Relaxed structures: Fm-3m SrCl2(110) on Pnna GeAsSe(001)

3 cells of SrCl2(110) on 2 of GeAsSe(001), with [1-10] along [100]; the film is strained by +3.4% and −2.4% in the plane and −1.0% along its normal. The learned potential PET-MAD placed the film on the substrate, for up to three pairs of terminations. DFT then relaxed up to 6 Å on each side of the interface, with the rest of the substrate held and the rest of the film rigid, and the same atoms of each slab alone.

The interface (32 As, 48 Cl, 32 Ge, 32 Se and 24 Sr atoms), relaxed in r2SCAN+rVV10:
168
Lattice="5.0911 0 0 0 20.3777 0 0 0 56" pbc="T T F"
Se 4.739 1.583 7.343
Se 2.9 8.609 7.341
Se 4.739 11.772 7.343
Se 2.9 18.798 7.341
As 2.148 4.232 7.619
As 0.402 5.965 7.618
As 2.148 14.42 7.619
As 0.402 16.154 7.618
Ge 3.823 0 8.826
Ge 3.823 10.189 8.826
Ge 1.03 2.556 9.018
Ge 1.521 7.64 9.019
Ge 1.03 12.745 9.018
Ge 1.521 17.829 9.019
Ge 3.821 5.096 9.222
Ge 3.821 15.285 9.222
As 2.145 0.879 10.418
As 0.406 9.315 10.423
As 2.145 11.068 10.418
As 0.406 19.503 10.423
Se 4.718 3.491 10.697
Se 2.925 6.698 10.697
Se 4.718 13.68 10.697
Se 2.925 16.887 10.697
Se 2.181 3.502 13.32
Se 0.365 6.687 13.32
Se 2.181 13.691 13.32
Se 0.365 16.875 13.32
As 4.691 0.873 13.555
As 2.945 9.316 13.555
As 4.691 11.062 13.555
As 2.945 19.505 13.555
Ge 1.273 5.094 14.806
Ge 1.273 15.283 14.806
Ge 3.595 2.547 14.982
Ge 4.041 7.642 14.982
Ge 3.595 12.736 14.982
Ge 4.041 17.831 14.982
Ge 1.273 0 15.157
Ge 1.273 10.189 15.157
As 4.691 4.222 16.408
As 2.945 5.967 16.408
As 4.691 14.411 16.408
As 2.945 16.156 16.408
Se 2.181 1.592 16.643
Se 0.365 8.597 16.643
Se 2.181 11.781 16.643
Se 0.365 18.785 16.643
Se 4.726 1.592 19.242
Se 2.91 8.597 19.242
Se 4.726 11.781 19.242
Se 2.91 18.785 19.242
As 2.146 4.222 19.477
As 0.4 5.967 19.477
As 2.146 14.411 19.477
As 0.4 16.156 19.477
Ge 3.818 0 20.728
Ge 3.818 10.189 20.728
Ge 1.05 2.547 20.903
Ge 1.496 7.642 20.903
Ge 1.05 12.736 20.903
Ge 1.496 17.831 20.903
Ge 3.818 5.094 21.079
Ge 3.818 15.283 21.079
As 2.146 0.873 22.33
As 0.4 9.316 22.33
As 2.146 11.062 22.33
As 0.4 19.505 22.33
Se 4.726 3.502 22.565
Se 2.91 6.687 22.565
Se 4.726 13.691 22.565
Se 2.91 16.875 22.565
Se 2.172 3.505 25.173
Se 0.365 6.683 25.17
Se 2.172 13.683 25.202
Se 0.365 16.886 25.202
As 4.711 0.866 25.472
As 2.918 9.329 25.471
As 4.673 11.057 25.478
As 2.955 19.518 25.48
Ge 1.268 5.095 26.665
Ge 1.268 15.284 26.67
Ge 3.596 2.576 26.832
Ge 4.032 7.616 26.828
Ge 3.551 12.72 26.887
Ge 4.08 17.853 26.887
Ge 1.251 10.201 27.094
Ge 1.283 20.37 27.097
As 4.686 4.232 28.271
As 2.94 5.963 28.269
As 4.68 14.412 28.26
As 2.949 16.16 28.258
Se 2.184 1.662 28.519
Se 0.346 8.536 28.517
Se 2.175 11.781 28.581
Se 0.363 18.789 28.582
Cl 1.205 0.075 31.529
Cl 1.258 3.389 31.511
Cl 1.175 6.859 31.506
Cl 1.224 10.176 31.527
Cl 1.282 13.662 31.524
Cl 1.155 16.964 31.523
Sr 3.769 1.717 31.72
Sr 3.756 8.535 31.714
Sr 3.762 15.316 31.748
Sr 1.216 5.127 33.913
Sr 1.24 11.921 33.925
Sr 1.192 18.71 33.925
Cl 3.775 3.466 34
Cl 3.749 6.79 33.997
Cl 3.775 10.263 34.004
Cl 3.793 13.573 34.017
Cl 3.731 17.058 34.017
Cl 3.747 20.367 34.008
Cl 1.216 0.053 36.411
Sr 3.762 1.731 36.411
Cl 1.216 3.408 36.41
Cl 1.216 6.846 36.411
Sr 3.762 8.523 36.411
Cl 1.216 10.2 36.41
Cl 1.216 13.639 36.411
Sr 3.762 15.316 36.411
Cl 1.216 16.993 36.41
Cl 3.761 0.011 38.847
Cl 3.762 3.45 38.847
Sr 1.216 5.127 38.847
Cl 3.761 6.804 38.847
Cl 3.762 10.242 38.847
Sr 1.216 11.919 38.847
Cl 3.761 13.597 38.847
Cl 3.762 17.035 38.847
Sr 1.216 18.712 38.847
Cl 1.216 0.053 41.283
Sr 3.762 1.731 41.283
Cl 1.216 3.408 41.283
Cl 1.216 6.846 41.283
Sr 3.762 8.523 41.283
Cl 1.216 10.2 41.283
Cl 1.216 13.639 41.283
Sr 3.762 15.316 41.283
Cl 1.216 16.993 41.283
Cl 3.761 0.011 43.719
Cl 3.762 3.45 43.719
Sr 1.216 5.127 43.719
Cl 3.761 6.804 43.719
Cl 3.762 10.242 43.719
Sr 1.216 11.919 43.719
Cl 3.761 13.597 43.719
Cl 3.762 17.035 43.719
Sr 1.216 18.712 43.719
Cl 1.215 0.077 46.116
Cl 1.215 3.387 46.119
Cl 1.215 6.869 46.116
Cl 1.215 10.18 46.119
Cl 1.215 13.662 46.116
Cl 1.215 16.972 46.119
Sr 3.761 1.733 46.252
Sr 3.761 8.526 46.252
Sr 3.761 15.318 46.252
Sr 1.211 5.129 48.37
Sr 1.211 11.922 48.37
Sr 1.211 18.715 48.37
Cl 3.761 6.777 48.646
Cl 3.761 13.57 48.646
Cl 3.761 20.362 48.646
Cl 3.761 3.481 48.65
Cl 3.761 10.273 48.65
Cl 3.761 17.066 48.65

The strained slab of Fm-3m SrCl2(110) alone (48 Cl and 24 Sr atoms), relaxed in r2SCAN+rVV10:
72
Lattice="5.0911 0 0 0 20.3777 0 0 0 30.24" pbc="T T F"
Cl 1.214 0.086 6.535
Cl 1.214 3.381 6.539
Cl 1.214 6.878 6.535
Cl 1.214 10.174 6.539
Cl 1.214 13.671 6.535
Cl 1.214 16.967 6.539
Sr 3.756 1.734 6.815
Sr 3.756 8.527 6.815
Sr 3.756 15.319 6.815
Sr 1.214 5.13 8.933
Sr 1.214 11.923 8.933
Sr 1.214 18.715 8.933
Cl 3.76 3.474 9.069
Cl 3.76 6.784 9.065
Cl 3.76 10.267 9.069
Cl 3.76 13.577 9.065
Cl 3.76 17.059 9.069
Cl 3.76 20.369 9.065
Cl 1.216 0.053 11.466
Sr 3.761 1.73 11.466
Cl 1.215 3.407 11.466
Cl 1.216 6.846 11.466
Sr 3.761 8.523 11.466
Cl 1.215 10.2 11.466
Cl 1.216 13.638 11.466
Sr 3.761 15.316 11.466
Cl 1.215 16.993 11.466
Cl 3.761 0.011 13.902
Cl 3.761 3.449 13.902
Sr 1.216 5.127 13.902
Cl 3.761 6.804 13.902
Cl 3.761 10.242 13.902
Sr 1.216 11.919 13.902
Cl 3.761 13.596 13.902
Cl 3.761 17.035 13.902
Sr 1.216 18.712 13.902
Cl 1.216 0.053 16.338
Sr 3.761 1.73 16.338
Cl 1.215 3.407 16.338
Cl 1.216 6.846 16.338
Sr 3.761 8.523 16.338
Cl 1.215 10.2 16.338
Cl 1.216 13.638 16.338
Sr 3.761 15.316 16.338
Cl 1.215 16.993 16.338
Cl 3.761 0.011 18.774
Cl 3.761 3.449 18.775
Sr 1.216 5.127 18.774
Cl 3.761 6.804 18.774
Cl 3.761 10.242 18.775
Sr 1.216 11.919 18.774
Cl 3.761 13.596 18.774
Cl 3.761 17.035 18.775
Sr 1.216 18.712 18.774
Cl 1.214 0.077 21.171
Cl 1.214 3.387 21.175
Cl 1.214 6.869 21.171
Cl 1.214 10.18 21.175
Cl 1.214 13.662 21.171
Cl 1.214 16.972 21.175
Sr 3.76 1.733 21.307
Sr 3.76 8.526 21.307
Sr 3.76 15.318 21.307
Sr 1.21 5.129 23.426
Sr 1.21 11.922 23.426
Sr 1.21 18.714 23.426
Cl 3.76 3.481 23.706
Cl 3.761 6.777 23.701
Cl 3.76 10.273 23.706
Cl 3.761 13.569 23.701
Cl 3.76 17.066 23.706
Cl 3.761 20.362 23.701
